Relaxed crystal structures

Mg13Pt2 (P-1), relaxed in r2SCAN:
{"group": "P-1", "cell": {"a": 5.981, "b": 7.29, "c": 8.043, "alpha": 67.47, "beta": 89.69, "gamma": 77.49}, "sites": [["Mg", "1a", 0, 0, 0], ["Mg", "2i", 0.0408, 0.5763, 0.6413], ["Mg", "2i", 0.1798, 0.0012, 0.653], ["Mg", "2i", 0.2256, 0.5734, 0.0252], ["Mg", "2i", 0.291, 0.0879, 0.2602], ["Mg", "2i", 0.4313, 0.2273, 0.8664], ["Mg", "2i", 0.4762, 0.3443, 0.4322], ["Pt", "2i", 0.1898, 0.7224, 0.3093]]}

Ca3MgPt8 (R3m), relaxed in r2SCAN:
{"group": "R3m", "cell": {"a": 5.369, "c": 26.331}, "sites": [["Ca", "3a", 0, 0, 0], ["Ca", "3a", 0, 0, 0.1269], ["Ca", "3a", 0, 0, 0.5047], ["Mg", "3a", 0, 0, 0.628], ["Pt", "3a", 0, 0, 0.3141], ["Pt", "3a", 0, 0, 0.8145], ["Pt", "9b", 0.1658, 0.8342, 0.899], ["Pt", "9b", 0.168, 0.832, 0.3965]]}

MgPt15 (Im-3m), no spin, relaxed in r2SCAN:
{"group": "Im-3m", "cell": {"a": 7.874}, "sites": [["Mg", "2a", 0, 0, 0], ["Pt", "6b", 0, 0.5, 0.5], ["Pt", "24h", 0, 0.2487, 0.2487]]}

Ca3MgPt8 (R-3m), relaxed in r2SCAN:
{"group": "R-3m", "cell": {"a": 5.431, "c": 26.124}, "sites": [["Ca", "3a", 0, 0, 0], ["Ca", "6c", 0, 0, 0.1382], ["Mg", "3b", 0, 0, 0.5], ["Pt", "6c", 0, 0, 0.3337], ["Pt", "18h", 0.5016, 0.4984, 0.0855]]}
